Relaxed surfaces of PBO4 (I-4)

Miller indices refer to the conventional cell with roughly a = 4.3 Å, c = 6.6 Å. A slab's termination, or an adsorbate's site, needn't be the most stable one. Unless it was free, the lattice is the bulk crystal's, which may come from another functional.

A (100) slab (5 B, 20 O and 5 P atoms), relaxed in r2SCAN:
30
Lattice="4.3519 0 0 0 6.6594 0 0 0 24.5943" pbc="T T F"
O 0.603 5.786 6.78
O 3.083 0.778 7.4
P 4.344 6.584 7.817
B 2.234 1.411 8.257
O 0.942 1.067 8.457
O 2.746 2.477 8.99
O 3.768 5.875 9.091
O 1.047 4.191 9.508
P 2.157 3.359 10.128
B 4.351 5.036 10.09
O 3.302 4.186 10.698
O 1.57 2.497 11.247
O 0.611 5.822 11.178
O 3.228 0.859 11.691
P 0 0.007 12.297
B 2.176 1.674 12.297
O 1.124 0.859 12.903
O 2.782 2.497 13.347
O 3.741 5.822 13.416
O 1.05 4.186 13.897
P 2.195 3.359 14.467
B 0.001 5.036 14.505
O 3.305 4.191 15.087
O 0.584 5.875 15.503
O 1.606 2.477 15.604
O 3.41 1.067 16.137
B 2.117 1.411 16.337
P 0.008 6.584 16.777
O 1.269 0.778 17.195
O 3.749 5.786 17.814

A (100) slab (5 B, 20 O and 5 P atoms), relaxed in r2SCAN with the first 12 atoms held:
30
Lattice="4.3519 0 0 0 6.6594 0 0 0 24.0726" pbc="T T F"
P 2.176 3.33 10.121
B 0 4.995 10.121
O 3.301 4.175 10.725
O 1.572 2.485 11.247
O 0.604 5.814 11.172
O 3.227 0.845 11.694
P 0 0 12.297
B 2.176 1.665 12.297
O 1.125 0.845 12.901
O 2.78 2.485 13.348
O 3.748 5.814 13.422
O 1.051 4.175 13.87
O 0.529 5.75 6.789
O 2.989 0.726 7.339
O 1.008 2.086 7.408
P 4.19 6.51 7.8
B 2.214 1.661 7.99
O 0.754 1.081 8.52
O 2.795 2.451 9.011
O 3.727 5.835 9.111
O 1.055 4.171 9.521
P 2.191 3.351 14.458
B 0.012 5.028 14.502
O 3.302 4.181 15.087
O 0.597 5.848 15.509
O 1.593 2.474 15.597
O 3.411 1.058 16.1
B 2.118 1.388 16.302
P 4.328 6.52 16.834
O 1.285 0.759 17.188

A (112) slab (5 B, 20 O and 5 P atoms), relaxed in r2SCAN with the first 12 atoms held:
30
Lattice="4.5339 0 0 0 6.1545 0 0 0 24.9956" pbc="T T F"
O 2.432 1.855 11.34
O 0.148 5.786 11.396
O 4.252 3.446 11.86
O 1.931 4.3 11.882
P 2.802 3.077 12.184
B 0.535 4.616 12.184
O 0.343 4.932 13.6
O 2.593 2.708 13.656
O 2.164 0.369 14.12
O 4.376 1.223 14.142
P 0.714 0 14.444
B 2.98 1.539 14.444
O 2.032 1.817 6.777
O 3.835 3.509 7.32
O 1.512 4.275 7.487
P 2.383 2.951 7.606
B 0.221 4.287 7.928
O 4.405 5.036 9.035
O 2.277 2.731 9.161
O 1.819 0.365 9.607
O 4.042 1.262 9.645
P 0.369 0.043 9.936
B 2.63 1.57 9.917
O 2.802 1.827 15.845
O 0.48 5.67 15.894
B 0.914 4.396 16.318
O 2.26 4.223 16.35
O 0.048 3.399 16.569
P 3.085 2.945 16.883
O 2.84 2.601 18.261
